Relaxed structures: NiAl(110) on LaScO3(100) (orthorhombic perovskite structure)

The metal film is strained to fit the substrate, and the learned potential PET-MAD placed it. DFT then relaxed the substrate's upper half and the film's two nearest planes, with the rest of the film rigid.

The substrate's slab alone (8 La, 24 O and 8 Sc atoms), relaxed in r2SCAN+rVV10:
40
Lattice="0 5.6646 0 -8.0714 0 0 0 0 29.7628" pbc="T T F"
O -7.952 0.891 5.5
O -4.155 0.891 5.501
O -6.054 3.338 6.114
La -2.018 0.109 6.211
Sc -7.97 2.668 6.434
Sc -4.138 2.668 6.433
O -2.018 2.457 6.499
La -6.055 5.635 6.536
O -3.653 4.466 7.526
O -0.382 4.466 7.526
O -7.659 1.718 8.153
O -4.447 1.719 8.154
La -2.019 2.933 8.971
O -6.054 5.099 9.076
Sc -8.049 5.636 9.234
Sc -4.059 5.636 9.233
O -2.018 0.529 9.326
La -6.054 2.774 9.602
O -3.618 3.99 10.446
O -0.418 3.99 10.446
O -7.654 1.158 10.974
O -4.453 1.158 10.974
La -2.019 5.606 11.819
O -6.054 3.361 12.096
Sc -4.013 2.803 12.186
Sc -0.024 2.803 12.186
O -2.019 2.267 12.344
La -6.053 0.102 12.449
O -0.414 4.549 13.267
O -3.626 4.551 13.266
O -7.69 1.632 13.892
O -4.419 1.633 13.892
La -2.018 2.802 14.883
O -6.054 5.29 14.921
Sc -3.935 5.5 14.986
Sc -0.102 5.5 14.986
La -6.054 2.941 15.206
O -2.018 0.505 15.306
O -3.917 3.723 15.918
O -0.119 3.723 15.919

The strained film alone (16 Al and 16 Ni atoms), relaxed in r2SCAN+rVV10:
32
Lattice="0 5.6646 0 -8.0714 0 0 0 0 29.7628" pbc="T T F"
Al -5.156 2.483 17.986
Al -1.12 2.483 17.986
Al -5.156 5.316 17.986
Al -1.12 5.316 17.986
Ni -7.174 1.067 18.174
Ni -3.138 1.067 18.174
Ni -7.174 3.899 18.174
Ni -3.138 3.899 18.174
Ni -5.157 1.067 20.119
Ni -1.121 1.067 20.119
Al -7.174 2.483 20.09
Al -3.139 2.483 20.09
Ni -5.157 3.9 20.119
Ni -1.121 3.9 20.119
Al -7.174 5.316 20.09
Al -3.139 5.316 20.09
Ni -7.175 1.067 22.116
Ni -3.139 1.067 22.116
Al -5.157 2.484 22.116
Al -1.121 2.484 22.116
Ni -7.175 3.9 22.116
Ni -3.139 3.9 22.116
Al -5.157 5.316 22.116
Al -1.121 5.316 22.116
Ni -5.157 1.067 24.137
Ni -1.121 1.067 24.137
Al -7.175 2.484 24.137
Al -3.139 2.484 24.137
Ni -5.157 3.9 24.137
Ni -1.121 3.9 24.137
Al -7.175 5.316 24.137
Al -3.139 5.316 24.137
